Relaxed point defects in ScHf3N4 (Pm-3m)

Each is one defect in a periodic cell, named by the atoms that it adds and removes. Nearby atoms may have rearranged, and its site needn't be the most stable one. Unless it was free, the lattice is the bulk crystal's, which may come from another functional.

C in place of one N atom (CHf27N35Sc9), relaxed in PBEsol:
72
Lattice="0 -4.488 -8.9759 -8.9759 0 4.488 -4.488 8.9759 0" pbc="T T T"
N -4.485 -4.486 -6.73
Hf -4.497 -2.242 -6.736
N -2.251 -2.247 -6.729
N -4.484 0.001 -6.729
Hf -2.246 -0.01 -6.731
N -6.73 2.247 -6.729
Hf -4.484 2.242 -6.732
Hf -6.731 4.493 -6.733
N -4.492 4.482 -6.73
Sc -8.973 -4.487 -4.486
N -8.98 -2.242 -4.494
Hf -6.729 -2.24 -4.473
N -4.478 -2.242 -4.495
Hf -2.24 -2.242 -4.487
N -11.215 0.002 -4.486
Sc -8.973 0.001 -4.487
N -6.729 0.01 -4.495
Sc -4.486 0.002 -4.487
N -2.24 0.002 -4.486
Hf -11.217 2.241 -4.475
N -8.972 2.246 -4.487
Hf -6.727 2.249 -4.484
N -4.484 2.246 -4.487
N -11.216 4.482 -4.494
Sc -8.973 4.49 -4.486
N -6.729 4.49 -4.487
Sc -4.484 4.489 -4.486
N -4.491 6.734 -4.479
Hf -8.959 -2.242 -2.245
C -6.729 -2.242 -2.243
Hf -4.498 -2.242 -2.241
N -8.981 0.009 -2.242
Hf -6.727 -0.012 -2.243
N -4.477 0.01 -2.243
Hf -2.238 -0.001 -2.241
N -11.214 2.236 -2.238
Hf -8.972 2.246 -2.243
Hf -4.485 2.25 -2.242
N -2.239 2.244 -2.244
N -6.731 2.256 -2.248
Hf -11.218 4.503 -2.243
N -8.965 4.483 -2.243
Hf -6.723 4.502 -2.242
N -4.484 4.491 -2.245
N -6.718 6.739 -2.245
Hf -4.472 6.733 -2.237
Sc -8.972 0.002 0.001
N -6.729 0.01 0.008
Sc -4.484 0.002 0
N -2.24 0.002 0.001
Hf -11.218 2.243 -0.001
N -8.973 2.245 0.001
N -4.486 2.244 0.001
Hf -2.244 2.247 0.002
Hf -6.728 2.251 -0.011
N -11.216 4.483 0.009
Sc -8.972 4.491 0.002
N -6.73 4.49 0
Sc -4.485 4.49 0.001
Hf -11.217 6.732 -0.012
N -8.964 6.734 0.009
Hf -6.724 6.733 0.001
N -4.483 6.736 0.001
N -8.973 0.002 2.245
Hf -6.729 0.002 2.245
Hf -8.969 2.248 2.242
N -6.733 2.244 2.235
Hf -11.217 4.49 2.249
N -8.973 4.49 2.245
Hf -6.727 4.489 2.241
Hf -8.975 6.732 2.248
N -11.211 6.736 2.256
